Relaxed surfaces of NaBC7 (Pmm2)

Miller indices refer to the conventional cell with roughly a = 5.0 Å, b = 4.5 Å, c = 4.4 Å. A slab's termination, or an adsorbate's site, needn't be the most stable one. Unless it was free, the lattice is the bulk crystal's, which may come from another functional.

A (011) slab (4 B, 28 C and 4 Na atoms), relaxed in r2SCAN with the first 14 atoms held:
36
Lattice="5.0413 0 0 0 6.3263 0 0 0 26.4213" pbc="T T F"
C 0 2.527 11.06
C 2.521 2.581 11.117
Na 0 6.281 11.679
B 0 3.564 12.146
C 2.521 3.582 12.164
C 1.303 4.086 12.692
C 3.738 4.086 12.692
C 1.283 5.079 13.73
C 3.758 5.079 13.73
C 0 5.547 14.22
C 2.521 5.601 14.277
Na 0 2.976 14.839
B 0 0.258 15.305
C 2.521 0.276 15.324
Na 0 2.881 7.917
C 1.301 5.016 7.891
C 3.74 5.016 7.891
C 0 5.476 8.13
C 2.521 5.62 8.274
B 0 0.425 9.086
C 2.521 0.48 9.139
C 1.3 1.011 9.585
C 3.742 1.011 9.585
C 1.276 2.06 10.577
C 3.766 2.06 10.577
C 1.294 0.783 15.842
C 3.747 0.783 15.842
C 1.273 1.815 16.842
C 3.768 1.815 16.842
C 2.521 2.334 17.3
C 0 2.356 17.331
C 2.521 3.499 18.141
B 0 3.603 18.331
Na 0 6.25 18.44
C 1.369 4.126 18.552
C 3.672 4.126 18.552

A (011) slab (4 B, 28 C and 4 Na atoms), relaxed in r2SCAN with the first 14 atoms held:
36
Lattice="5.0413 0 0 0 6.3263 0 0 0 26.4213" pbc="T T F"
C 0 2.527 11.06
C 2.521 2.581 11.117
Na 0 6.281 11.679
B 0 3.564 12.146
C 2.521 3.582 12.164
C 1.303 4.086 12.692
C 3.738 4.086 12.692
C 1.283 5.079 13.73
C 3.758 5.079 13.73
C 0 5.547 14.22
C 2.521 5.601 14.277
Na 0 2.976 14.839
B 0 0.258 15.305
C 2.521 0.276 15.324
C 1.294 5.222 7.771
C 3.747 5.222 7.771
C 0 5.536 7.969
Na 0 3.055 8.249
C 2.521 5.737 8.167
B 0 0.453 9.058
C 2.521 0.527 9.108
C 1.296 1.023 9.566
C 3.745 1.023 9.566
C 1.274 2.061 10.577
C 3.768 2.061 10.577
C 1.295 0.783 15.84
C 3.746 0.783 15.84
C 1.274 1.817 16.837
C 3.768 1.817 16.837
C 2.521 2.346 17.289
C 0 2.355 17.327
C 2.521 3.524 18.116
B 0 3.602 18.318
C 1.365 4.148 18.526
C 3.677 4.148 18.526
Na 0 6.26 18.497

A (103) slab (16 B, 112 C and 16 Na atoms), relaxed in r2SCAN with the first 54 atoms held:
144
Lattice="9.1462 0 0 0 15.7431 0 0 0 26.0441" pbc="T T F"
C 2.287 2.86 11.272
C 6.86 2.86 11.272
C 2.287 8.106 11.28
C 6.86 8.106 11.28
C 2.287 1.488 11.635
C 6.86 1.488 11.635
C 2.287 11.97 11.609
C 6.86 11.97 11.609
B 2.287 5.289 11.947
B 6.86 5.289 11.947
C 2.287 10.549 11.905
C 6.86 10.549 11.905
Na 0 0.018 12.027
Na 4.573 0.018 12.027
C 2.287 3.827 12.311
C 6.86 3.827 12.311
C 2.287 14.348 12.297
C 6.86 14.348 12.297
C 2.287 7.703 12.672
C 6.86 7.703 12.672
C 2.287 12.949 12.68
C 6.86 12.949 12.68
C 2.287 1.07 13.009
C 6.86 1.07 13.009
C 2.287 6.331 13.035
C 6.86 6.331 13.035
B 2.287 10.132 13.347
B 6.86 10.132 13.347
C 2.287 15.392 13.304
C 6.86 15.392 13.304
Na 0 4.861 13.427
Na 4.573 4.861 13.427
C 2.287 3.448 13.697
C 6.86 3.448 13.697
C 2.287 8.67 13.711
C 6.86 8.67 13.711
C 2.287 2.049 14.079
C 6.86 2.049 14.079
C 2.287 12.546 14.071
C 6.86 12.546 14.071
C 2.287 5.913 14.409
C 6.86 5.913 14.409
C 2.287 11.174 14.435
C 6.86 11.174 14.435
C 2.287 4.492 14.704
C 6.86 4.492 14.704
B 2.287 14.975 14.747
B 6.86 14.975 14.747
Na 0 9.704 14.827
Na 4.573 9.704 14.827
C 2.287 8.291 15.096
C 6.86 8.291 15.096
C 2.287 13.513 15.111
C 6.86 13.513 15.111
Na 0 14.54 7.114
Na 4.573 14.54 7.114
C 2.287 13.193 7.493
C 6.86 13.193 7.493
Na 0 3.99 7.819
Na 4.573 3.99 7.819
C 2.287 11.995 7.815
C 6.86 11.995 7.815
C 2.287 4.897 8.034
C 6.86 4.897 8.034
B 2.287 6.297 8.032
B 6.86 6.297 8.032
C 2.287 15.583 8.084
C 6.86 15.583 8.084
C 2.287 8.869 8.496
C 6.86 8.869 8.496
C 2.287 14.254 8.478
C 6.86 14.254 8.478
C 2.287 7.535 8.823
C 6.86 7.535 8.823
C 2.287 0.924 8.935
C 6.86 0.924 8.935
C 2.287 2.246 9.016
C 6.86 2.246 9.016
B 2.287 11.284 9.128
B 6.86 11.284 9.128
C 2.287 4.686 9.475
C 6.86 4.686 9.475
C 2.287 9.837 9.496
C 6.86 9.837 9.496
C 2.287 3.283 9.906
C 6.86 3.283 9.906
C 2.287 13.763 9.875
C 6.86 13.763 9.875
C 2.287 7.103 10.226
C 6.86 7.103 10.226
C 2.287 12.389 10.213
C 6.86 12.389 10.213
B 2.287 0.469 10.536
B 6.86 0.469 10.536
C 2.287 5.704 10.501
C 6.86 5.704 10.501
Na 0 10.73 10.537
Na 4.573 10.73 10.537
C 2.287 9.493 10.909
C 6.86 9.493 10.909
C 2.287 14.739 10.887
C 6.86 14.739 10.887
C 2.287 6.902 15.429
C 6.86 6.902 15.429
C 2.287 1.631 15.487
C 6.86 1.631 15.487
C 2.287 0.259 15.832
C 6.86 0.259 15.832
C 2.287 10.738 15.808
C 6.86 10.738 15.808
C 2.287 9.307 16.146
C 6.86 9.307 16.146
B 2.287 4.134 16.191
B 6.86 4.134 16.191
C 2.287 2.659 16.516
C 6.86 2.659 16.516
C 2.287 13.151 16.481
C 6.86 13.151 16.481
C 2.287 6.488 16.837
C 6.86 6.488 16.837
C 2.287 11.774 16.81
C 6.86 11.774 16.81
C 2.287 15.466 17.205
C 6.86 15.466 17.205
C 2.287 5.144 17.319
C 6.86 5.144 17.319
C 2.287 7.593 17.602
C 6.86 7.593 17.602
C 2.287 14.101 17.553
C 6.86 14.101 17.553
C 2.287 2.055 17.786
C 6.86 2.055 17.786
B 2.287 8.998 17.778
B 6.86 8.998 17.778
C 2.287 0.846 18.077
C 6.86 0.846 18.077
Na 0 4.178 18.121
Na 4.573 4.178 18.121
C 2.287 11.255 18.101
C 6.86 11.255 18.101
Na 0 13.756 18.545
Na 4.573 13.756 18.545
C 2.287 10.17 18.702
C 6.86 10.17 18.702

A (221) slab (7 B, 49 C and 7 Na atoms), relaxed in r2SCAN with the first 22 atoms held:
63
Lattice="6.8065 0 0 3.0725 9.3759 0 0 0 25.3342" pbc="T T F"
C 5.27 4.643 11.049
C 4.305 7.064 11.047
C 0.331 0.028 11.077
C 6.236 2.355 11.101
C 7.137 1.379 11.6
C 6.22 3.7 11.607
B 5.27 6.044 11.591
C 4.32 8.399 11.579
Na 3.734 2.792 12.148
C 1.232 1.764 12.627
C 5.27 8.719 12.628
C 7.137 4.104 12.656
C 6.236 6.431 12.681
B 2.198 0.744 13.17
C 1.247 3.099 13.158
C 7.137 5.455 13.18
C 6.22 7.776 13.187
Na 3.734 6.868 13.727
C 2.198 3.42 14.207
C 8.039 5.84 14.206
C 7.137 8.181 14.235
C 3.163 1.132 14.26
Na 0.785 1.127 7.953
C 7.489 8.366 8.101
C 3.125 1.161 8.215
C 8.116 5.668 8.234
Na 6.373 4.092 8.366
B 8.22 7.158 8.397
C 4.243 0.274 8.495
C 2.03 3.367 8.469
C 3.156 2.5 8.713
C 2.227 4.779 8.784
C 5.301 0.588 9.498
C 4.238 2.978 9.541
C 9.26 7.632 9.52
C 3.318 5.274 9.627
B 5.267 1.99 10.017
C 3.354 6.648 10.045
C 9.285 8.994 10.015
C 4.282 4.304 10.064
Na 6.76 8.042 10.557
C 8.044 7.172 14.739
C 4.07 0.148 14.758
C 3.139 2.477 14.756
B 2.177 4.808 14.764
Na 0.662 1.664 15.258
C 4.985 0.545 15.793
C 4.062 2.892 15.8
C 3.179 5.199 15.816
C 9.028 7.496 15.77
C 4.94 1.872 16.287
C 4.109 4.244 16.289
C 3.173 6.541 16.254
B 9.069 8.908 16.286
C 4.239 6.992 17.134
C 5.139 4.771 17.235
C 5.941 2.155 17.351
C 3.417 9.337 17.412
B 5.833 3.575 17.586
C 5.283 6.121 17.581
C 4.288 8.312 17.55
Na 6.884 7.878 17.688
C 6.819 1.203 17.783

A (321) slab (8 B, 56 C and 8 Na atoms), relaxed in r2SCAN with the first 28 atoms held:
72
Lattice="8.0893 0 0 -2.1391 9.6318 0 0 0 24.8955" pbc="T T F"
Na 0.258 6.137 10.519
C 6.667 3.966 10.577
C 3.94 6.666 10.718
C 0.609 2.369 10.913
C 5.903 5.1 11.018
C 2.564 0.884 11.29
B -0.202 3.551 11.357
C 2.361 8.968 11.583
C 1.775 2.012 11.7
Na -2.104 9.581 11.813
C 4.305 7.409 11.871
C 3.717 0.477 12.011
C 6.336 5.812 12.206
C 3.541 8.543 12.312
C 0.202 4.327 12.584
B 5.525 6.995 12.651
C 2.138 2.779 12.876
C -0.587 5.455 12.993
Na 5.762 3.392 13.106
C 4.082 1.221 13.164
C 1.355 3.92 13.305
C 3.974 9.255 13.5
C 3.318 2.355 13.605
B 5.302 0.806 13.944
C 5.929 7.77 13.877
C -0.224 6.222 14.17
C 5.14 8.899 14.287
Na 3.4 6.835 14.4
Na 4.737 7.205 7.253
C 7.089 0.013 7.688
C -1.126 8.106 7.933
B 5.349 2.226 8.004
C 6.512 1.227 8.051
C 1.117 6.867 8.235
C -1.824 9.297 8.272
C 3.19 5.013 8.357
C 0.189 7.81 8.483
C 5.114 3.487 8.731
B 2.349 6.226 8.695
Na 2.419 2.706 8.78
C 7.089 2.054 9.099
C 4.317 4.687 9.098
C 0.864 0.49 9.323
C 6.314 3.202 9.479
C 0.801 8.556 9.675
C 0.168 1.636 9.77
C 2.778 7.066 9.977
B 2.125 0.108 10.066
C 4.727 5.503 10.288
C 1.984 8.197 10.392
C 1.738 4.671 14.475
C -0.977 7.436 14.611
C 3.806 3.098 14.778
C 0.947 5.773 14.879
C 5.694 1.564 15.148
B 2.994 4.262 15.239
C 7.58 0.032 15.396
C 5.004 2.728 15.494
C 6.839 1.138 15.793
C -0.6 8.376 15.799
Na 3.109 0.954 16.029
C 1.436 6.455 16.12
C -1.428 9.594 16.137
B 0.491 7.586 16.283
C 5.602 3.522 16.599
C 3.544 5.089 16.551
C 7.547 1.907 16.752
C 2.58 6.067 16.819
C 0.82 1.17 16.925
C 4.739 4.557 16.925
C 6.95 3.129 17.134
Na 1.174 3.594 17.705
